Relaxed crystal structures

YRh3B (Pm-3m), relaxed in r2SCAN:
{"group": "Pm-3m", "cell": {"a": 4.177}, "sites": [["Y", "1a", 0, 0, 0], ["Rh", "3c", 0, 0.5, 0.5], ["B", "1b", 0.5, 0.5, 0.5]]}

YPd3H (Pm-3m), relaxed in r2SCAN:
{"group": "Pm-3m", "cell": {"a": 4.139}, "sites": [["Y", "1a", 0, 0, 0], ["Pd", "3c", 0, 0.5, 0.5], ["H", "1b", 0.5, 0.5, 0.5]]}

YNiH3 (Cmcm), relaxed in r2SCAN:
{"group": "Cmcm", "cell": {"a": 3.708, "b": 11.109, "c": 4.514}, "sites": [["Y", "4c", 0, 0.1335, 0.25], ["Ni", "4c", 0, 0.4207, 0.25], ["H", "4c", 0, 0.9275, 0.25], ["H", "8f", 0, 0.317, 0.4967]]}

YPdH3 (Cmcm), relaxed in r2SCAN:
{"group": "Cmcm", "cell": {"a": 3.727, "b": 11.648, "c": 4.757}, "sites": [["Y", "4c", 0, 0.1427, 0.25], ["Pd", "4c", 0, 0.4247, 0.25], ["H", "4c", 0, 0.9341, 0.25], ["H", "8f", 0, 0.3097, 0.5089]]}

YRuH3 (Pm-3m), relaxed in r2SCAN:
{"group": "Pm-3m", "cell": {"a": 3.635}, "sites": [["Y", "1a", 0, 0, 0], ["Ru", "1b", 0.5, 0.5, 0.5], ["H", "3c", 0, 0.5, 0.5]]}

YCoH3 (Pm-3m), relaxed in r2SCAN:
{"group": "Pm-3m", "cell": {"a": 3.496}, "sites": [["Y", "1a", 0, 0, 0], ["Co", "1b", 0.5, 0.5, 0.5], ["H", "3c", 0, 0.5, 0.5]]}

YRhH3 (Pm-3m), relaxed in r2SCAN:
{"group": "Pm-3m", "cell": {"a": 3.647}, "sites": [["Y", "1a", 0, 0, 0], ["Rh", "1b", 0.5, 0.5, 0.5], ["H", "3c", 0, 0.5, 0.5]]}

YRhH3 (Cmcm), relaxed in PBEsol:
{"group": "Cmcm", "cell": {"a": 3.796, "b": 11.182, "c": 4.594}, "sites": [["Y", "4c", 0, 0.1298, 0.25], ["Rh", "4c", 0, 0.4175, 0.25], ["H", "4c", 0, 0.92, 0.25], ["H", "8f", 0, 0.3127, 0.5082]]}

YCuAl3 (I4mm), relaxed in r2SCAN:
{"group": "I4mm", "cell": {"a": 4.112, "c": 10.671}, "sites": [["Y", "2a", 0, 0, 0], ["Cu", "2a", 0, 0, 0.6242], ["Al", "2a", 0, 0, 0.4052], ["Al", "4b", 0, 0.5, 0.2461]]}

YCuGa3 (I4mm), relaxed in PBEsol:
{"group": "I4mm", "cell": {"a": 4.05, "c": 10.514}, "sites": [["Y", "2a", 0, 0, 0], ["Cu", "2a", 0, 0, 0.6255], ["Ga", "2a", 0, 0, 0.4056], ["Ga", "4b", 0, 0.5, 0.2494]]}

YAuAl3 (I4mm), relaxed in r2SCAN:
{"group": "I4mm", "cell": {"a": 4.18, "c": 11.097}, "sites": [["Y", "2a", 0, 0, 0], ["Au", "2a", 0, 0, 0.6289], ["Al", "2a", 0, 0, 0.4084], ["Al", "4b", 0, 0.5, 0.2598]]}

YPd3H (P63/mmc), relaxed in PBEsol:
{"group": "P6_3/mmc", "cell": {"a": 5.807, "c": 4.84}, "sites": [["Y", "2c", "1/3", "2/3", 0.25], ["Pd", "6h", 0.8441, 0.6882, 0.25], ["H", "2d", "1/3", "2/3", 0.75]]}

YPt3H (P63/mmc), relaxed in PBEsol:
{"group": "P6_3/mmc", "cell": {"a": 5.863, "c": 4.809}, "sites": [["Y", "2c", "1/3", "2/3", 0.25], ["Pt", "6h", 0.8453, 0.6906, 0.25], ["H", "2d", "1/3", "2/3", 0.75]]}

YNi3H (P63/mmc), relaxed in r2SCAN:
{"group": "P6_3/mmc", "cell": {"a": 5.46, "c": 4.53}, "sites": [["Y", "2c", "1/3", "2/3", 0.25], ["Ni", "6h", 0.8529, 0.7058, 0.25], ["H", "2d", "1/3", "2/3", 0.75]]}

YPd3H (P63/mmc), relaxed in r2SCAN:
{"group": "P6_3/mmc", "cell": {"a": 5.852, "c": 4.903}, "sites": [["Y", "2c", "1/3", "2/3", 0.25], ["Pd", "6h", 0.8439, 0.6878, 0.25], ["H", "2d", "1/3", "2/3", 0.75]]}
